Relaxed surfaces of Be3Cu (R3m)

Miller indices refer to the conventional cell with roughly a = 4.2 Å, c = 20.4 Å. A slab's termination, or an adsorbate's site, needn't be the most stable one. Unless it was free, the lattice is the bulk crystal's, which may come from another functional.

A (0001) slab (18 Be and 6 Cu atoms), relaxed in r2SCAN with the first 8 atoms held:
24
Lattice="4.1884 0 0 -2.0942 3.6273 0 0 0 26.5307" pbc="T T F"
Be 0 0 10.915
Cu 0 2.418 11.401
Be 1.047 0.604 12.626
Be 3.142 0.604 12.626
Be 2.094 2.418 12.626
Be 0 2.418 13.905
Be 2.094 1.209 14.33
Cu 0 0 14.714
Be 0 0 7.355
Be 0 2.418 7.407
Cu 2.094 1.209 7.893
Be 0 1.217 9.188
Be -1.041 3.019 9.188
Be 1.041 3.019 9.188
Cu 2.094 1.209 10.499
Be 2.094 0.001 16.041
Be 1.048 1.813 16.041
Be 3.14 1.813 16.041
Cu 0 0 17.292
Be 0 2.418 17.781
Cu 2.094 1.209 18.247
Be 0 1.173 19.452
Be -1.079 3.041 19.452
Be 1.079 3.041 19.452

A (0001) slab (18 Be and 6 Cu atoms), relaxed in r2SCAN with the first 8 atoms held:
24
Lattice="4.1884 0 0 -2.0942 3.6273 0 0 0 26.4916" pbc="T T F"
Be 2.094 1.209 11.777
Be 0 0 12.203
Cu 0 2.418 12.587
Be 1.047 0.604 13.905
Be 3.141 0.604 13.905
Be 2.094 2.418 13.905
Cu 0 2.418 15.187
Be 2.094 1.209 15.622
Be 2.094 0.036 7.086
Be 1.079 1.795 7.086
Be 3.11 1.795 7.086
Cu 0 0 8.305
Be 0 2.418 8.759
Cu 2.094 1.209 9.298
Be 0 1.208 10.49
Be -1.048 3.023 10.49
Be 1.048 3.023 10.49
Cu 0 0 16.084
Be -1.038 1.819 17.342
Be 1.038 1.819 17.342
Be 0 3.616 17.342
Be 0 0 18.564
Be 0 2.418 19.123
Cu 2.094 1.209 19.244

A (01-12) slab (27 Be and 9 Cu atoms), relaxed in r2SCAN with the first 12 atoms held:
36
Lattice="4.1884 0 0 0 7.2498 0 0 0 23.119" pbc="T T F"
Be 1.047 1.803 10.49
Be 3.141 1.803 10.49
Be 2.094 3.624 10.492
Be 1.047 5.439 10.493
Be 3.141 5.439 10.493
Be 0 7.246 10.492
Cu 0 3.679 11.794
Cu 2.094 7.206 11.76
Be 0 1.198 12.199
Be 2.094 4.834 12.203
Cu 2.094 2.407 12.627
Be 0 6.039 12.629
Be 2.094 1.179 7.116
Be 1.017 3.038 7.107
Be 3.172 3.038 7.107
Be 0 4.801 7.107
Be 1.077 6.67 7.122
Be 3.111 6.67 7.122
Cu 2.094 4.879 8.329
Cu 0 1.17 8.363
Be 2.094 2.428 8.764
Be 0 6.033 8.768
Cu 0 3.624 9.247
Be 2.094 7.245 9.23
Be 1.053 0.593 13.928
Be 3.135 0.593 13.928
Be 0 2.42 13.92
Be 1.041 4.224 13.91
Be 3.147 4.224 13.91
Be 2.094 6.043 13.92
Cu 0 5.977 15.134
Cu 2.094 2.494 15.171
Be 0 3.631 15.702
Be 2.094 4.812 15.72
Be 2.094 7.235 15.708
Cu 0 1.203 15.845

A (1 0 -1 10) slab (54 Be and 18 Cu atoms), relaxed in r2SCAN with the first 26 atoms held:
72
Lattice="4.1884 0 0 0 13.8888 0 0 0 24.8597" pbc="T T F"
Be 2.094 6.317 10.64
Be 0 13.256 10.65
Cu 0 3.156 11.318
Be 2.094 10.104 11.312
Be 1.047 0.946 11.543
Be 3.141 0.946 11.543
Be 2.094 4.423 11.535
Be 1.047 7.896 11.533
Be 3.142 7.896 11.533
Be 0 11.366 11.537
Cu 0 5.715 11.706
Cu 2.094 12.608 11.797
Be 2.094 2.525 12.435
Be 0 9.475 12.425
Cu 2.094 6.314 13.103
Be 0 13.262 13.097
Be 2.094 0.635 13.322
Be 1.047 4.104 13.327
Be 3.141 4.104 13.327
Be 0 7.58 13.32
Be 1.047 11.054 13.318
Be 3.141 11.054 13.318
Cu 2.094 8.872 13.491
Cu 0 1.877 13.582
Be 0 5.682 14.22
Be 2.094 12.632 14.21
Be 2.094 13.887 7.21
Be 1.077 1.683 7.879
Be 3.111 1.683 7.879
Be 0 5.365 7.949
Cu 0 10.576 7.865
Be 2.094 11.928 7.859
Be 2.094 3.908 7.986
Be 1.021 8.376 7.971
Be 3.167 8.376 7.971
Cu 0 13.261 8.128
Cu 2.094 6.303 8.373
Be 0 3.264 8.729
Be 2.094 10.051 8.776
Cu 2.094 0.004 9.554
Be 0 6.971 9.611
Be 0 1.277 9.685
Be 1.045 11.676 9.703
Be 3.143 11.676 9.703
Be 1.036 4.762 9.755
Be 3.152 4.762 9.755
Be 2.094 8.19 9.75
Cu 2.094 2.566 9.935
Cu 0 9.402 10.05
Be 2.094 2.593 14.848
Cu 0 9.473 14.883
Be 1.049 0.325 15.149
Be 3.139 0.325 15.149
Be 0 3.83 15.116
Be 1.055 7.223 15.115
Be 3.133 7.223 15.115
Be 2.094 10.718 15.169
Cu 2.094 5.018 15.3
Cu 0 12.037 15.251
Be 0 1.951 16.068
Be 2.094 8.75 16.131
Be 0 5.684 16.441
Cu 2.094 12.643 16.714
Cu 2.094 1.476 16.907
Be 1.073 3.625 16.879
Be 3.115 3.625 16.879
Be 2.094 6.672 16.929
Be 0 0.081 16.978
Cu 0 8.038 16.962
Be 1.017 10.328 16.984
Be 3.171 10.328 16.984
Be 0 12.016 17.634

A (11-20) slab (45 Be and 15 Cu atoms), relaxed in r2SCAN with the first 24 atoms held:
60
Lattice="7.2498 0 0 -2.4198 6.8391 0 0 0 23.5641" pbc="T T F"
Be 0.004 0.001 10.212
Cu 4.827 0.425 10.212
Be 1.207 1.709 10.212
Cu 4.889 3.012 10.212
Be 2.408 3.417 10.212
Be -0.001 3.847 10.212
Be 3.624 5.13 10.212
Cu -0.044 6.397 10.212
Be -0.601 1.711 11.259
Be 3.013 1.707 11.259
Be -1.811 5.131 11.258
Be 1.803 5.127 11.259
Be 1.209 0.428 12.306
Be 4.833 1.71 12.306
Cu 1.166 2.978 12.306
Be -1.206 3.421 12.306
Cu 3.617 3.845 12.306
Be -0.003 5.129 12.306
Cu 3.679 6.432 12.306
Be 1.198 6.836 12.306
Be -0.601 1.711 13.353
Be 3.013 1.707 13.353
Be -1.811 5.131 13.353
Be 1.803 5.127 13.353
Be -0.188 1.454 7.182
Be 2.617 1.898 7.179
Be 2.105 4.915 7.166
Be 5.144 5.386 7.155
Be 4.837 1.701 7.966
Be -1.2 3.421 7.966
Be -0.003 5.138 8.006
Be 1.194 6.833 8.017
Cu 3.693 3.794 8.121
Cu 3.592 6.472 8.142
Cu 1.115 3.043 8.209
Be 1.295 0.345 8.272
Be 3.072 1.689 9.185
Be 6.595 1.741 9.182
Be -1.779 5.091 9.177
Be 1.772 5.156 9.187
Cu 4.79 0.447 14.333
Cu 4.922 2.993 14.328
Be -0.039 3.889 14.347
Cu -0.035 6.385 14.315
Be 0.011 0.001 14.364
Be 1.212 1.691 14.367
Be 2.411 3.419 14.359
Be 3.621 5.131 14.358
Be -0.509 1.636 15.559
Be 2.905 1.768 15.567
Be 1.898 5.079 15.57
Be 5.359 5.2 15.555
Be 1.271 0.374 16.157
Cu 1.097 3.053 16.213
Be 4.829 1.709 16.329
Be -1.193 3.421 16.34
Cu 3.68 3.806 16.269
Cu 3.597 6.463 16.28
Be 3.599 0.008 16.354
Be -0.011 5.136 16.363

A (01-18) slab (45 Be and 15 Cu atoms), relaxed in r2SCAN with the first 24 atoms held:
60
Lattice="4.1884 0 0 0 11.8436 0 0 0 23.615" pbc="T T F"
Be 1.047 1.468 10.21
Be 3.141 1.468 10.21
Cu 2.094 3.689 10.211
Be 1.047 7.396 10.219
Be 3.141 7.396 10.219
Be 2.094 9.615 10.217
Cu 0 11.07 10.18
Cu 0 5.209 10.265
Be 0 2.953 11.263
Be 2.094 5.916 11.266
Be 0 8.873 11.262
Be 2.094 11.831 11.256
Cu 0 0.727 12.304
Be 1.047 4.434 12.312
Be 3.142 4.434 12.312
Be 0 6.653 12.31
Cu 2.094 8.108 12.274
Be 1.047 10.349 12.303
Be 3.141 10.349 12.303
Cu 2.094 2.246 12.359
Be 0 8.868 13.349
Be 0 2.953 13.359
Be 2.094 5.911 13.355
Be 2.094 11.834 13.357
Be 2.094 0.379 7.17
Be 0 2.488 7.192
Be 2.094 6.347 7.169
Be 0 8.493 7.166
Be 1.045 4.428 7.99
Be 3.143 4.428 7.99
Be 1.046 10.357 7.995
Be 3.142 10.357 7.995
Cu 2.094 2.258 8.146
Cu 0 6.573 8.145
Cu 2.094 8.253 8.215
Be 0 0.605 8.262
Be 0 3.015 9.193
Be 2.094 5.861 9.186
Be 0 8.917 9.184
Be 2.094 11.784 9.186
Cu 0 5.117 14.293
Cu 2.094 9.659 14.34
Be 1.037 1.455 14.359
Be 3.151 1.455 14.359
Be 2.094 3.754 14.354
Be 1.047 7.393 14.372
Be 3.141 7.393 14.372
Cu 0 11.088 14.374
Be 2.094 5.998 15.549
Be 2.094 0.107 15.56
Be 0 2.82 15.561
Be 0 8.788 15.569
Be 0 0.684 16.161
Cu 2.094 2.297 16.203
Be 1.05 4.411 16.338
Be 3.138 4.411 16.338
Cu 0 6.564 16.284
Cu 2.094 8.209 16.306
Be 1.048 10.375 16.383
Be 3.14 10.375 16.383

A (10-14) slab (36 Be and 12 Cu atoms), relaxed in r2SCAN with the first 16 atoms held:
48
Lattice="4.1884 0 0 0 8.3727 0 0 0 25.9771" pbc="T T F"
Be 0 2.085 11.511
Be 0 4.185 11.506
Be 0 6.28 11.504
Be 0 8.37 11.507
Cu 2.094 5.281 12.212
Cu 2.094 1.009 12.272
Be 1.047 3.133 12.992
Be 3.141 3.133 12.992
Be 1.047 7.328 12.985
Be 3.141 7.328 12.985
Be 0 1.047 13.727
Cu 0 5.227 13.731
Be 2.094 0.003 14.465
Be 2.094 2.092 14.468
Be 2.094 4.18 14.472
Be 2.094 6.28 14.467
Be 0.987 7.241 7.168
Be 3.202 7.241 7.168
Cu 0 0.903 7.893
Be 0 5.4 8.027
Be 2.094 4.202 8.448
Be 2.094 0.003 8.498
Be 2.094 2.125 8.46
Be 2.094 6.27 8.584
Cu 0 3.183 9.133
Cu 0 7.293 9.447
Be 1.043 1.066 9.997
Be 3.146 1.066 9.997
Be 1.044 5.199 10.013
Be 3.145 5.199 10.013
Cu 2.094 3.134 10.751
Be 2.094 7.333 10.792
Cu 0 3.096 15.216
Cu 0 7.37 15.181
Be 1.049 1.02 15.961
Be 3.139 1.02 15.961
Be 1.048 5.258 15.959
Be 3.14 5.258 15.959
Be 2.094 3.141 16.572
Cu 2.094 7.332 16.789
Be 0 2.087 17.439
Be 0 4.202 17.445
Be 0 6.295 17.509
Be 0 8.361 17.513
Cu 2.094 1.224 18.011
Cu 2.094 5.061 18.011
Be 1.106 3.143 18.817
Be 3.082 3.143 18.817

A (01-15) slab (36 Be and 12 Cu atoms), relaxed in r2SCAN with the first 18 atoms held:
48
Lattice="4.1884 0 0 2.0942 9.1246 0 0 0 24.8082" pbc="T T F"
Be 1.047 3.119 10.468
Be 3.141 3.119 10.468
Be 2.094 7.673 10.46
Cu 4.188 1 11.015
Be 4.188 4.796 11.144
Cu 4.188 8.634 11.31
Be 2.094 1.918 11.826
Be 3.141 6.472 11.819
Be 5.235 6.472 11.819
Cu 2.094 4.283 12.304
Be 2.094 8.158 12.504
Be 4.188 2.876 12.673
Be 1.047 0.716 13.185
Be 3.142 0.716 13.185
Be 4.188 5.27 13.177
Cu 4.188 7.722 13.732
Be 2.094 2.393 13.861
Cu 2.094 6.231 14.027
Be 4.188 3.512 7.237
Be 4.188 7.408 7.595
Be 2.094 1.292 7.723
Be 3.153 5.456 7.672
Be 5.224 5.456 7.672
Cu 2.094 3.459 8.298
Be 2.094 7.129 8.35
Cu 4.188 1.89 8.667
Be 3.149 8.881 8.939
Be 5.228 8.881 8.939
Be 4.188 4.317 9.141
Cu 4.188 6.626 9.678
Be 2.094 1.413 9.804
Be 2.094 5.253 9.938
Be 1.054 4.069 14.492
Be 3.135 4.069 14.492
Be 2.094 8.644 14.599
Cu 4.188 1.885 14.98
Be 4.188 5.723 15.215
Be 2.094 0.542 15.317
Be 2.094 2.994 15.967
Be 3.133 7.385 15.984
Be 5.244 7.385 15.984
Cu 2.094 5.29 16.354
Cu 4.188 3.807 16.604
Be 2.094 9.112 16.668
Be 1.042 1.697 17.15
Be 3.146 1.697 17.15
Be 4.188 6.043 17.226
Cu 4.188 8.762 17.443

A (02-21) slab (54 Be and 18 Cu atoms), relaxed in r2SCAN with the first 29 atoms held:
72
Lattice="4.1884 0 0 -2.0942 13.7225 0 0 0 25.0924" pbc="T T F"
Cu 0 1.871 10.567
Be 2.094 3.183 10.683
Be -1.047 10.045 10.683
Be 1.047 10.045 10.683
Cu 0 4.461 10.796
Be 0 8.296 11.135
Cu 0 12.187 11.479
Be 1.047 6.545 11.588
Be 3.141 6.545 11.588
Be 2.094 13.407 11.587
Be 2.094 0.958 11.7
Be 2.094 4.787 12.039
Cu 2.094 8.572 12.374
Be 1.047 3.024 12.49
Be 3.141 3.024 12.49
Be 0 9.885 12.489
Cu 2.094 11.162 12.603
Be 0 1.275 12.942
Cu 0 5.166 13.286
Be 2.094 6.386 13.394
Be -1.047 13.247 13.394
Be 1.047 13.247 13.394
Be 0 7.659 13.507
Be 0 11.489 13.845
Cu 2.094 1.551 14.18
Be 0 2.864 14.296
Be -1.047 9.725 14.296
Be 1.047 9.725 14.296
Cu 2.094 4.141 14.409
Be -1.039 10.7 7.215
Be 1.038 10.698 7.215
Be 2.095 8.713 7.473
Be -0.001 13.507 7.904
Be 1.079 6.96 7.975
Be 3.11 6.96 7.975
Cu 2.094 12.554 8.035
Be 0 1.193 8.337
Be 0 5.099 8.463
Cu 0 8.972 8.685
Be 1.01 3.3 8.845
Be 3.178 3.3 8.845
Be 2.094 10.239 8.911
Cu 0 11.497 9.078
Be 2.094 1.568 9.202
Cu 2.094 5.439 9.548
Be 0 6.738 9.735
Be -1.035 13.578 9.804
Be 1.035 13.577 9.804
Be 2.095 8.015 9.875
Be 2.094 11.814 10.266
Be 2.095 7.985 14.715
Cu 2.094 11.838 15.056
Be 1.042 6.229 15.2
Be 3.146 6.229 15.2
Be 0 13.061 15.241
Be 0 0.603 15.279
Be 0 4.479 15.629
Cu 0 8.215 15.935
Be 1.061 2.721 16.085
Be 3.127 2.721 16.086
Be 2.094 9.454 16.162
Cu 0 10.878 16.278
Be 2.094 0.972 16.625
Cu 2.094 4.896 16.846
Be 2.094 7.247 16.804
Be 0 6.08 17.079
Be -1.07 12.941 17.075
Be 1.069 12.942 17.075
Be 2.094 11.157 17.329
Cu 0 1.29 17.541
Cu 0 3.809 17.801
Be 2.094 2.732 17.913

A (10-17) slab (45 Be and 15 Cu atoms), relaxed in r2SCAN with the first 20 atoms held:
60
Lattice="4.1884 0 0 -2.0942 10.8786 0 0 0 25.3983" pbc="T T F"
Be 0 0.809 10.915
Cu 2.094 2.055 11.296
Be 1.047 4.236 11.483
Be 3.141 4.236 11.483
Be 2.094 9.667 11.492
Be 0 6.45 11.628
Be 2.094 7.658 12.056
Cu 0 8.84 12.517
Be 1.047 0.2 12.631
Be 3.141 0.2 12.631
Be 2.094 5.646 12.622
Cu 0 2.417 12.773
Be 2.094 3.631 13.194
Cu 0 4.877 13.575
Be 2.094 1.611 13.771
Be -1.047 7.058 13.762
Be 1.047 7.058 13.762
Be 2.094 9.272 13.907
Be 0 10.48 14.335
Cu 0 0.783 14.796
Be 0 1.095 7.404
Be 2.094 2.333 7.546
Be 2.094 0.133 7.943
Cu 0 3.242 8.137
Be 1.071 5.308 8.055
Be 3.117 5.308 8.055
Cu 2.094 7.497 8.301
Be 0 8.917 8.507
Cu 2.094 10.112 8.883
Be 0 6.85 9.094
Be 1.057 1.458 9.232
Be 3.131 1.458 9.232
Be 2.094 3.644 9.44
Be 0 4.844 9.789
Cu 2.094 5.984 10.272
Be -1.051 8.292 10.279
Be 1.051 8.292 10.279
Be 0 2.828 10.388
Cu 0 10.492 10.445
Be 1.043 3.034 14.902
Be 3.145 3.034 14.902
Be 0 8.469 14.917
Cu 2.094 5.253 15.054
Be 0 6.468 15.521
Cu 2.094 7.725 15.829
Be 0 4.448 16.046
Be 2.094 1.234 16.079
Be -1.046 9.873 16.059
Be 1.046 9.873 16.059
Be 0 2.463 16.62
Cu 2.094 3.558 16.983
Be 0 0.426 17.2
Be -1.079 5.817 17.235
Be 1.079 5.817 17.235
Cu 0 8.068 17.391
Be 2.094 9.319 17.838
Cu 0 10.625 17.97
Be 1.111 1.822 18.215
Be 3.077 1.822 18.215
Be 2.094 7.32 18.224
